Relaxed structures: F-43m BeTe(111)B on P21/c BaO2H2(001)

8 cells of BeTe(111)B on 2 of BaO2H2(001), with [10-1] along [010]; the film is strained by −2.4% and −3.1% in the plane and +1.2% along its normal. The learned potential PET-MAD placed the film on the substrate, for up to three pairs of terminations. DFT then relaxed up to 6 Å on each side of the interface, with the rest of the substrate held and the rest of the film rigid, and the same atoms of each slab alone.

The interface (32 Ba, 56 Be, 64 H, 64 O and 56 Te atoms), relaxed in r2SCAN+rVV10:
272
Lattice="0 7.7902 0 -13.3965 0 0 0 0 53.76" pbc="T T F"
Ba -13.1 3.865 7.115
Ba -6.402 3.865 7.115
H -9.771 4.012 7.284
H -3.072 4.012 7.284
O -10.565 3.449 7.381
O -3.867 3.449 7.381
H -10.984 5.718 7.377
H -4.286 5.718 7.377
O -8.314 5.296 7.572
O -1.615 5.296 7.572
Ba -9.963 0.975 7.745
Ba -3.265 0.975 7.745
O -7.405 1.445 7.673
O -0.707 1.445 7.673
O -11.582 6.317 7.844
O -4.884 6.317 7.844
H -13.259 1.226 8.102
H -6.561 1.226 8.102
H -8.896 5.841 8.122
H -2.198 5.841 8.122
H -10.381 6.612 9.022
H -3.683 6.612 9.022
H -8.11 2.004 9.445
H -1.412 2.004 9.445
O -9.555 6.791 9.541
O -2.856 6.791 9.541
O -11.903 1.167 9.594
O -5.205 1.167 9.594
Ba -6.839 6.752 9.613
Ba -0.141 6.752 9.613
H -12.308 2.044 9.693
H -5.61 2.044 9.693
H -7.277 3.701 9.755
H -0.579 3.701 9.755
O -13.042 3.96 9.78
O -6.344 3.96 9.78
O -8.757 2.253 10.128
O -2.059 2.253 10.128
Ba -10.438 4.277 10.281
Ba -3.74 4.277 10.281
Ba -10.16 0.403 11.663
Ba -3.462 0.403 11.663
O -11.893 6.209 11.819
O -5.195 6.209 11.819
O -7.55 0.046 12.175
O -0.852 0.046 12.175
H -8.307 6.041 12.169
H -1.609 6.041 12.169
H -13.338 7.479 12.198
H -6.64 7.479 12.198
Ba -7.064 2.765 12.311
Ba -0.365 2.765 12.311
O -8.687 5.148 12.297
O -1.988 5.148 12.297
H -12.49 5.743 12.432
H -5.791 5.743 12.432
O -11.094 2.829 12.518
O -4.396 2.829 12.518
H -10.279 2.742 13.072
H -3.581 2.742 13.072
H -7.395 5.048 13.496
H -0.696 5.048 13.496
H -11.883 2.047 14.137
H -5.184 2.047 14.137
O -13.278 4.962 14.051
O -6.58 4.962 14.051
O -8.987 2.642 14.272
O -2.289 2.642 14.272
Ba -10.61 5.025 14.258
Ba -3.912 5.025 14.258
H -11.034 0.311 14.371
H -4.336 0.311 14.371
H -9.366 1.75 14.4
H -2.668 1.75 14.4
O -10.123 7.744 14.394
O -3.425 7.744 14.394
O -12.489 1.574 14.739
O -5.791 1.574 14.739
Ba -7.519 7.395 14.961
Ba -0.821 7.395 14.961
Ba -7.209 3.5 16.231
Ba -0.511 3.5 16.231
O -8.937 5.469 16.453
O -2.239 5.469 16.453
O -11.303 3.849 16.798
O -4.605 3.849 16.798
H -10.392 4.206 16.821
H -3.694 4.206 16.821
H -12.06 5.645 16.792
H -5.362 5.645 16.792
Ba -10.816 1.13 16.934
Ba -4.118 1.13 16.934
O -12.439 6.537 16.919
O -5.741 6.537 16.919
O -8.148 1.067 17.141
O -1.45 1.067 17.141
H -9.544 5.943 17.054
H -2.846 5.943 17.054
H -7.334 1.153 17.695
H -0.635 1.153 17.695
H -11.147 6.637 18.119
H -4.449 6.637 18.119
O -10.332 6.724 18.673
O -3.634 6.724 18.673
H -8.937 1.848 18.76
H -2.239 1.848 18.76
O -12.74 1.253 18.895
O -6.041 1.253 18.895
Ba -7.665 6.66 18.88
Ba -0.966 6.66 18.88
H -13.119 2.146 19.023
H -6.421 2.146 19.023
H -8.089 3.584 18.993
H -1.39 3.584 18.993
O -7.178 3.941 19.017
O -0.48 3.941 19.017
O -9.546 2.341 19.34
O -2.855 2.326 19.342
Ba -11.274 4.242 19.606
Ba -4.554 4.303 19.562
Ba -10.944 0.327 20.878
Ba -4.244 0.409 20.878
O -5.922 6.168 21.061
O -1.604 0.093 21.273
H -0.686 7.564 21.307
O -8.339 0.154 21.364
O -9.582 5.203 21.426
O -12.793 6.085 21.37
H -2.366 6.067 21.418
H -7.386 7.767 21.364
H -0.214 5.581 21.48
H -9.043 6.01 21.451
Ba -1.168 2.846 21.566
Ba -7.897 3.057 21.555
O -2.65 5.151 21.57
O -5.294 2.914 21.699
H -6.512 5.79 21.726
O -11.608 2.781 21.906
H -4.422 2.727 22.17
H -12.159 2.27 22.557
H -5.779 1.793 22.763
H -10.366 2.372 23.132
O -3.191 2.45 23.066
O -6.079 0.941 23.197
O -7.129 4.918 23.461
O -10.681 7.495 23.462
H -5.25 0.498 23.552
O -13.278 1.543 23.632
Ba -4.495 4.829 23.599
Ba -11.227 4.989 23.565
H -3.389 1.729 23.678
O -9.585 2.617 23.69
Ba -1.216 7.263 23.85
H -11.305 0.227 23.987
O -0.425 4.137 24.003
Ba -8.151 7.289 23.976
O -3.884 7.478 23.967
H -7.417 4.446 24.258
Be -0.001 2.708 24.498
H -9.663 2.162 24.557
H -1.043 4.452 24.69
Be -4.096 7.77 25.369
Te -5.807 2.989 26.658
Te -9.165 4.979 26.702
Te -2.476 4.981 26.733
Te -12.516 6.871 26.722
Te -9.197 1.133 26.829
Te -2.458 1.052 26.846
Te -12.511 2.954 26.814
Te -5.82 6.88 26.829
Be -8.014 3.057 27.649
Be -11.39 4.968 27.646
Be -11.422 0.993 27.684
Be -4.746 1.116 27.734
Be -1.349 3.091 27.678
Be -4.705 4.875 27.673
Be -8.17 6.941 27.682
Be -1.316 6.865 27.708
Te -11.41 1.049 30.114
Te -4.709 1.061 30.133
Te -8.047 3.015 30.096
Te -1.362 3.005 30.1
Te -11.404 4.947 30.091
Te -4.702 4.945 30.103
Te -8.052 6.901 30.102
Te -1.354 6.894 30.122
Be -6.942 1.056 30.961
Be -0.244 1.056 30.961
Be -10.291 3.003 30.961
Be -3.593 3.003 30.961
Be -6.942 4.951 30.961
Be -0.244 4.951 30.961
Be -10.291 6.899 30.961
Be -3.593 6.899 30.961
Te -6.937 1.055 33.405
Te -0.239 1.055 33.405
Te -10.287 3.003 33.405
Te -3.588 3.003 33.405
Te -6.937 4.95 33.405
Te -0.239 4.95 33.405
Te -10.287 6.898 33.405
Te -3.588 6.898 33.405
Be -9.175 1.056 34.259
Be -2.477 1.056 34.259
Be -12.524 3.003 34.259
Be -5.826 3.003 34.259
Be -9.175 4.951 34.259
Be -2.477 4.951 34.259
Be -12.524 6.899 34.259
Be -5.826 6.899 34.259
Te -9.17 1.055 36.703
Te -2.472 1.055 36.703
Te -12.519 3.003 36.703
Te -5.821 3.003 36.703
Te -9.17 4.95 36.703
Te -2.472 4.95 36.703
Te -12.519 6.898 36.703
Te -5.821 6.898 36.703
Be -11.408 1.056 37.557
Be -4.709 1.056 37.557
Be -8.059 3.003 37.557
Be -1.36 3.003 37.557
Be -11.408 4.951 37.557
Be -4.709 4.951 37.557
Be -8.059 6.899 37.557
Be -1.36 6.899 37.557
Te -11.403 1.055 40
Te -4.705 1.055 40
Te -8.054 3.003 40
Te -1.355 3.003 40
Te -11.403 4.95 40
Te -4.705 4.95 40
Te -8.054 6.898 40
Te -1.355 6.898 40
Be -6.942 1.056 40.855
Be -0.244 1.056 40.855
Be -10.291 3.003 40.855
Be -3.593 3.003 40.855
Be -6.942 4.951 40.855
Be -0.244 4.951 40.855
Be -10.291 6.899 40.855
Be -3.593 6.899 40.855
Te -6.949 1.058 43.296
Te -0.24 1.058 43.276
Te -10.305 2.994 43.276
Te -3.607 3.017 43.276
Te -6.939 4.953 43.276
Te -0.251 4.953 43.296
Te -10.305 6.912 43.276
Te -3.606 6.889 43.276
Be -2.491 1.06 44.068
Be -9.189 4.955 44.068
Be -9.186 1.059 44.183
Be -12.536 3.005 44.183
Be -5.838 3.007 44.182
Be -2.488 4.954 44.183
Be -12.537 6.902 44.182
Be -5.838 6.9 44.183
Te -9.362 1.058 46.636
Te -2.497 1.059 46.559
Te -12.454 2.859 46.638
Te -5.754 3.156 46.637
Te -9.195 4.954 46.559
Te -2.664 4.954 46.636
Te -5.756 6.754 46.638
Te -12.453 7.051 46.637
Be -4.859 1.06 46.693
Be -8.018 2.901 46.688
Be -1.32 3.111 46.69
Be -11.557 4.955 46.693
Be -1.319 6.796 46.688
Be -8.018 7.006 46.69

The strained slab of F-43m BeTe(111)B alone (56 Be and 56 Te atoms), relaxed in r2SCAN+rVV10:
112
Lattice="0 7.7902 0 -13.3965 0 0 0 0 33.6" pbc="T T F"
Te -2.435 1.005 6.798
Te -9.133 1.107 6.798
Te -12.512 3.003 6.764
Te -5.866 3.003 6.793
Te -9.132 4.899 6.797
Te -2.435 5.001 6.798
Te -12.565 6.899 6.793
Te -5.814 6.898 6.764
Be -3.575 3.003 7.307
Be -10.274 6.898 7.293
Be -4.751 0.961 7.797
Be -11.449 1.149 7.798
Be -1.244 3.003 7.801
Be -11.448 4.857 7.798
Be -4.751 5.045 7.798
Be -7.943 6.898 7.801
Be -8.043 3.003 7.95
Be -1.347 6.898 7.95
Te -11.402 1.059 10.25
Te -4.704 1.051 10.249
Te -11.402 4.947 10.249
Te -4.704 4.954 10.249
Te -8.05 3.003 10.311
Te -1.349 3.003 10.252
Te -8.047 6.898 10.251
Te -1.352 6.898 10.311
Be -6.939 1.055 11.122
Be -0.24 1.055 11.122
Be -10.288 3.003 11.122
Be -3.589 3.003 11.122
Be -6.939 4.95 11.122
Be -0.24 4.95 11.122
Be -10.288 6.898 11.122
Be -3.589 6.898 11.122
Te -6.934 1.055 13.565
Te -0.235 1.055 13.565
Te -10.283 3.002 13.565
Te -3.585 3.002 13.565
Te -6.934 4.95 13.565
Te -0.235 4.95 13.565
Te -10.283 6.897 13.565
Te -3.585 6.897 13.565
Be -9.171 1.055 14.42
Be -2.473 1.055 14.42
Be -12.52 3.003 14.42
Be -5.822 3.003 14.42
Be -9.171 4.95 14.42
Be -2.473 4.95 14.42
Be -12.52 6.898 14.42
Be -5.822 6.898 14.42
Te -9.166 1.055 16.863
Te -2.468 1.055 16.863
Te -12.516 3.002 16.863
Te -5.817 3.002 16.863
Te -9.166 4.95 16.863
Te -2.468 4.95 16.863
Te -12.516 6.897 16.863
Te -5.817 6.897 16.863
Be -11.404 1.055 17.718
Be -4.706 1.055 17.718
Be -8.055 3.003 17.718
Be -1.357 3.003 17.718
Be -11.404 4.95 17.718
Be -4.706 4.95 17.718
Be -8.055 6.898 17.718
Be -1.357 6.898 17.718
Te -11.399 1.055 20.161
Te -4.701 1.055 20.161
Te -8.05 3.002 20.161
Te -1.352 3.002 20.161
Te -11.399 4.95 20.161
Te -4.701 4.95 20.161
Te -8.05 6.897 20.161
Te -1.352 6.897 20.161
Be -6.939 1.055 21.015
Be -0.24 1.055 21.015
Be -10.288 3.003 21.015
Be -3.589 3.003 21.015
Be -6.939 4.95 21.015
Be -0.24 4.95 21.015
Be -10.288 6.898 21.015
Be -3.589 6.898 21.015
Te -0.237 1.057 23.437
Te -10.301 2.994 23.437
Te -3.603 3.017 23.437
Te -6.935 4.952 23.437
Te -10.302 6.912 23.437
Te -3.603 6.889 23.437
Te -6.946 1.057 23.456
Te -0.247 4.952 23.456
Be -2.487 1.059 24.229
Be -9.186 4.954 24.229
Be -9.183 1.059 24.344
Be -12.532 3.005 24.344
Be -5.835 3.006 24.343
Be -2.484 4.954 24.344
Be -12.533 6.901 24.343
Be -5.834 6.9 24.344
Te -2.493 1.058 26.719
Te -9.191 4.954 26.719
Te -9.358 1.058 26.797
Te -12.451 2.858 26.799
Be -8.014 2.9 26.849
Te -5.751 3.155 26.797
Te -2.66 4.953 26.797
Te -5.752 6.754 26.799
Be -1.316 6.795 26.849
Te -12.449 7.05 26.797
Be -4.855 1.059 26.853
Be -1.317 3.11 26.85
Be -11.553 4.954 26.853
Be -8.015 7.005 26.85

The interface (32 Ba, 56 Be, 64 H, 64 O and 56 Te atoms), relaxed in r2SCAN+rVV10:
272
Lattice="0 7.7902 0 -13.3965 0 0 0 0 57.6" pbc="T T F"
Ba -13.1 3.865 7.231
Ba -6.402 3.865 7.231
H -9.771 4.012 7.401
H -3.072 4.012 7.401
O -10.565 3.449 7.498
O -3.867 3.449 7.498
H -10.984 5.718 7.493
H -4.286 5.718 7.493
O -8.314 5.296 7.688
O -1.615 5.296 7.688
O -7.405 1.445 7.789
O -0.707 1.445 7.789
Ba -9.963 0.975 7.861
Ba -3.265 0.975 7.861
O -11.582 6.317 7.96
O -4.884 6.317 7.96
H -13.259 1.226 8.218
H -6.561 1.226 8.218
H -8.896 5.841 8.238
H -2.198 5.841 8.238
H -10.381 6.612 9.139
H -3.683 6.612 9.139
H -8.11 2.004 9.561
H -1.412 2.004 9.561
O -11.903 1.167 9.71
O -5.205 1.167 9.71
O -9.555 6.791 9.657
Ba -6.839 6.752 9.729
O -2.856 6.791 9.657
Ba -0.141 6.752 9.729
H -12.308 2.044 9.809
H -5.61 2.044 9.809
H -7.277 3.701 9.871
H -0.579 3.701 9.871
O -13.042 3.96 9.897
O -6.344 3.96 9.897
O -8.757 2.253 10.244
O -2.059 2.253 10.244
Ba -10.438 4.277 10.398
Ba -3.74 4.277 10.398
Ba -10.16 0.403 11.779
Ba -3.462 0.403 11.779
O -11.893 6.209 11.935
O -5.195 6.209 11.935
O -7.55 0.046 12.291
O -0.852 0.046 12.291
H -8.307 6.041 12.285
H -1.609 6.041 12.285
H -13.338 7.479 12.314
H -6.64 7.479 12.314
Ba -7.064 2.765 12.427
Ba -0.365 2.765 12.427
O -8.687 5.148 12.413
O -1.988 5.148 12.413
H -12.49 5.743 12.548
H -5.791 5.743 12.548
O -11.094 2.829 12.634
O -4.396 2.829 12.634
H -10.279 2.742 13.189
H -3.581 2.742 13.189
H -7.395 5.048 13.613
H -0.696 5.048 13.613
O -13.278 4.962 14.167
O -6.58 4.962 14.167
H -11.883 2.047 14.254
H -5.184 2.047 14.254
O -8.987 2.642 14.389
O -2.289 2.642 14.389
Ba -10.61 5.025 14.374
Ba -3.912 5.025 14.374
H -11.034 0.311 14.487
H -4.336 0.311 14.487
H -9.366 1.75 14.516
H -2.668 1.75 14.516
O -10.123 7.744 14.51
O -3.425 7.744 14.51
O -12.489 1.574 14.855
O -5.791 1.574 14.855
Ba -7.519 7.395 15.077
Ba -0.821 7.395 15.077
Ba -7.209 3.5 16.347
Ba -0.511 3.5 16.347
O -8.937 5.469 16.569
O -2.239 5.469 16.569
O -11.303 3.849 16.914
O -4.605 3.849 16.914
H -10.392 4.206 16.937
H -3.694 4.206 16.937
H -12.06 5.645 16.908
H -5.362 5.645 16.908
Ba -10.816 1.13 17.05
Ba -4.118 1.13 17.05
O -12.439 6.537 17.035
O -5.741 6.537 17.035
H -9.544 5.943 17.17
H -2.846 5.943 17.17
O -8.148 1.067 17.257
O -1.45 1.067 17.257
H -7.334 1.153 17.811
H -0.635 1.153 17.811
H -11.147 6.637 18.235
H -4.449 6.637 18.235
O -10.332 6.724 18.79
O -3.634 6.724 18.79
H -8.937 1.848 18.876
H -2.239 1.848 18.876
O -12.74 1.253 19.011
O -6.041 1.253 19.011
Ba -7.665 6.66 18.997
Ba -0.966 6.66 18.997
H -13.119 2.146 19.139
H -6.421 2.146 19.139
H -8.089 3.584 19.11
H -1.39 3.584 19.11
O -7.178 3.941 19.133
O -0.48 3.941 19.133
O -9.534 2.295 19.502
O -2.841 2.307 19.489
Ba -11.26 4.291 19.64
Ba -4.566 4.293 19.652
Ba -10.987 0.374 21.034
Ba -4.292 0.398 21.03
O -12.66 6.153 21.18
O -5.957 6.162 21.182
O -1.659 0.01 21.44
O -8.358 0.014 21.518
H -7.438 7.488 21.53
H -0.73 7.508 21.468
H -9.105 5.924 21.591
H -2.414 5.918 21.566
Ba -7.868 2.812 21.709
Ba -1.153 2.799 21.693
O -9.502 5.045 21.712
O -2.804 5.046 21.746
O -11.844 2.896 21.775
O -5.21 2.901 21.785
H -13.276 5.789 21.84
H -6.581 5.834 21.856
H -11.024 2.685 22.285
H -4.38 2.692 22.292
H -1.439 5.003 23.112
H -8.151 5.085 23.107
H -12.496 1.894 23.222
H -5.792 1.903 23.324
O -3.147 2.345 23.376
O -9.816 2.316 23.465
Ba -11.4 4.826 23.561
Ba -4.742 4.85 23.562
O -0.575 5.115 23.551
O -7.298 5.228 23.554
O -13.053 1.234 23.658
O -6.346 1.276 23.807
H -10.416 1.698 23.909
H -3.644 1.681 23.874
H -11.656 0.06 23.985
H -4.914 0.072 24.024
O -10.837 7.309 23.965
O -4.092 7.331 23.957
Ba -1.547 7.554 24.042
Ba -8.312 7.657 24.152
Te -5.964 3.103 26.982
Te -12.625 3.223 27.016
Te -5.902 7.078 27.047
Te -2.668 1.274 27.118
Te -9.37 5.147 27.054
Te -12.647 7.035 27.062
Be -12.041 1.242 28.124
Be -4.876 1.232 28.078
Be -7.932 3.632 28.114
Be -11.562 5.119 28.093
Be -1.213 2.765 28.158
Be -5.399 5.07 28.153
Be -7.904 6.596 28.17
Be -1.235 7.55 28.195
Te -11.523 1.228 30.486
Te -4.852 1.227 30.504
Te -8.202 3.162 30.476
Te -1.494 3.196 30.507
Te -11.543 5.123 30.513
Te -4.828 5.112 30.495
Te -8.198 7.082 30.505
Te -1.508 7.057 30.523
Be -10.437 3.191 31.348
Be -7.065 1.232 31.352
Be -0.375 1.23 31.361
Be -3.739 3.152 31.352
Be -7.08 5.115 31.359
Be -0.358 5.126 31.363
Be -10.44 7.054 31.351
Be -3.752 7.085 31.352
Te -7.082 1.227 33.796
Te -0.383 1.227 33.796
Te -10.431 3.174 33.796
Te -3.732 3.174 33.796
Te -7.082 5.122 33.796
Te -0.383 5.122 33.796
Te -10.431 7.069 33.796
Te -3.732 7.069 33.796
Be -9.319 1.227 34.651
Be -2.621 1.227 34.651
Be -12.668 3.175 34.651
Be -5.97 3.175 34.651
Be -9.319 5.122 34.651
Be -2.621 5.122 34.651
Be -12.668 7.07 34.651
Be -5.97 7.07 34.651
Te -9.314 1.227 37.094
Te -2.616 1.227 37.094
Te -12.663 3.174 37.094
Te -5.965 3.174 37.094
Te -9.314 5.122 37.094
Te -2.616 5.122 37.094
Te -12.663 7.069 37.094
Te -5.965 7.069 37.094
Be -11.552 1.227 37.949
Be -4.854 1.227 37.949
Be -8.203 3.175 37.949
Be -1.504 3.175 37.949
Be -11.552 5.122 37.949
Be -4.854 5.122 37.949
Be -8.203 7.07 37.949
Be -1.504 7.07 37.949
Te -11.547 1.227 40.392
Te -4.849 1.227 40.392
Te -8.198 3.174 40.392
Te -1.5 3.174 40.392
Te -11.547 5.122 40.392
Te -4.849 5.122 40.392
Te -8.198 7.069 40.392
Te -1.5 7.069 40.392
Be -7.086 1.227 41.246
Be -0.388 1.227 41.246
Be -10.435 3.175 41.246
Be -3.737 3.175 41.246
Be -7.086 5.122 41.246
Be -0.388 5.122 41.246
Be -10.435 7.07 41.246
Be -3.737 7.07 41.246
Te -7.082 1.227 43.69
Te -0.383 1.227 43.69
Te -10.431 3.174 43.69
Te -3.732 3.174 43.69
Te -7.082 5.122 43.69
Te -0.383 5.122 43.69
Te -10.431 7.069 43.69
Te -3.732 7.069 43.69
Be -9.317 1.227 44.507
Be -2.619 1.229 44.504
Be -12.675 3.175 44.539
Be -5.969 3.175 44.503
Be -9.317 5.124 44.504
Be -2.619 5.122 44.507
Be -12.667 7.071 44.503
Be -5.977 7.07 44.539
Te -9.277 1.166 46.985
Te -2.578 1.292 46.977
Te -2.579 5.061 46.985
Te -9.276 5.188 46.977
Te -12.77 3.176 47.064
Te -5.954 3.176 47.074
Te -12.652 7.072 47.074
Te -6.072 7.071 47.064
Be -8.259 3.177 47.324
Be -1.56 7.072 47.324
Be -4.82 1.169 47.35
Be -11.52 1.287 47.358
Be -11.519 5.064 47.35
Be -4.822 5.183 47.358
Be -1.577 3.175 48.185
Be -8.275 7.07 48.185
Te -1.878 3.147 50.387
Te -8.577 7.042 50.387

The strained slab of F-43m BeTe(111)B alone (56 Be and 56 Te atoms), relaxed in r2SCAN+rVV10:
112
Lattice="0 7.7902 0 -13.3965 0 0 0 0 38.4" pbc="T T F"
Te -2.644 1.217 7.534
Te -5.919 3.122 7.534
Te -12.616 3.207 7.534
Te -9.343 5.114 7.533
Te -12.616 7.016 7.533
Te -5.918 7.103 7.534
Be -12.034 1.216 8.629
Be -4.83 1.218 8.571
Be -1.227 2.719 8.63
Be -7.926 3.612 8.63
Be -11.529 5.112 8.571
Be -5.336 5.112 8.63
Be -7.925 6.614 8.63
Be -1.226 7.505 8.63
Te -11.515 1.216 10.981
Te -4.833 1.216 10.991
Te -8.191 3.15 10.979
Te -1.492 3.178 10.979
Te -11.531 5.111 10.992
Te -4.816 5.111 10.981
Te -1.492 7.044 10.979
Te -8.19 7.073 10.979
Be -7.05 1.216 11.835
Be -0.372 1.215 11.841
Be -3.731 3.145 11.836
Be -10.429 3.182 11.836
Be -7.07 5.111 11.841
Be -0.351 5.111 11.835
Be -10.429 7.04 11.836
Be -3.731 7.078 11.836
Te -7.073 1.214 14.277
Te -0.375 1.214 14.277
Te -10.422 3.161 14.277
Te -3.724 3.161 14.277
Te -7.073 5.109 14.277
Te -0.375 5.109 14.277
Te -10.422 7.056 14.277
Te -3.724 7.056 14.277
Be -9.31 1.214 15.131
Be -2.612 1.214 15.131
Be -12.66 3.162 15.131
Be -5.961 3.162 15.131
Be -9.31 5.109 15.131
Be -2.612 5.109 15.131
Be -12.66 7.057 15.131
Be -5.961 7.057 15.131
Te -9.306 1.214 17.575
Te -2.607 1.214 17.575
Te -12.655 3.161 17.575
Te -5.957 3.161 17.575
Te -9.306 5.109 17.575
Te -2.607 5.109 17.575
Te -12.655 7.056 17.575
Te -5.957 7.056 17.575
Be -11.543 1.214 18.429
Be -4.845 1.214 18.429
Be -8.194 3.162 18.429
Be -1.496 3.162 18.429
Be -11.543 5.109 18.429
Be -4.845 5.109 18.429
Be -8.194 7.057 18.429
Be -1.496 7.057 18.429
Te -11.538 1.214 20.873
Te -4.84 1.214 20.873
Te -8.189 3.161 20.873
Te -1.491 3.161 20.873
Te -11.538 5.109 20.873
Te -4.84 5.109 20.873
Te -8.189 7.056 20.873
Te -1.491 7.056 20.873
Be -7.078 1.214 21.727
Be -0.379 1.214 21.727
Be -10.427 3.162 21.727
Be -3.728 3.162 21.727
Be -7.078 5.109 21.727
Be -0.379 5.109 21.727
Be -10.427 7.057 21.727
Be -3.728 7.057 21.727
Te -7.073 1.214 24.171
Te -0.375 1.214 24.171
Te -10.422 3.161 24.171
Te -3.724 3.161 24.171
Te -7.073 5.109 24.171
Te -0.375 5.109 24.171
Te -10.422 7.056 24.171
Te -3.724 7.056 24.171
Be -9.309 1.213 24.988
Be -2.61 1.215 24.984
Be -12.666 3.162 25.02
Be -5.961 3.162 24.984
Be -9.309 5.11 24.984
Be -2.61 5.109 24.988
Be -12.659 7.057 24.984
Be -5.968 7.057 25.02
Te -9.268 1.152 27.466
Te -2.57 1.279 27.457
Te -12.762 3.163 27.545
Te -2.57 5.047 27.466
Te -9.268 5.174 27.457
Te -6.063 7.058 27.545
Te -5.945 3.163 27.555
Te -12.643 7.058 27.555
Be -4.812 1.156 27.831
Be -11.512 1.274 27.839
Be -8.25 3.164 27.805
Be -11.51 5.051 27.831
Be -4.813 5.169 27.839
Be -1.552 7.059 27.805
Be -1.568 3.162 28.666
Be -8.267 7.057 28.666
Te -1.87 3.134 30.868
Te -8.568 7.029 30.868
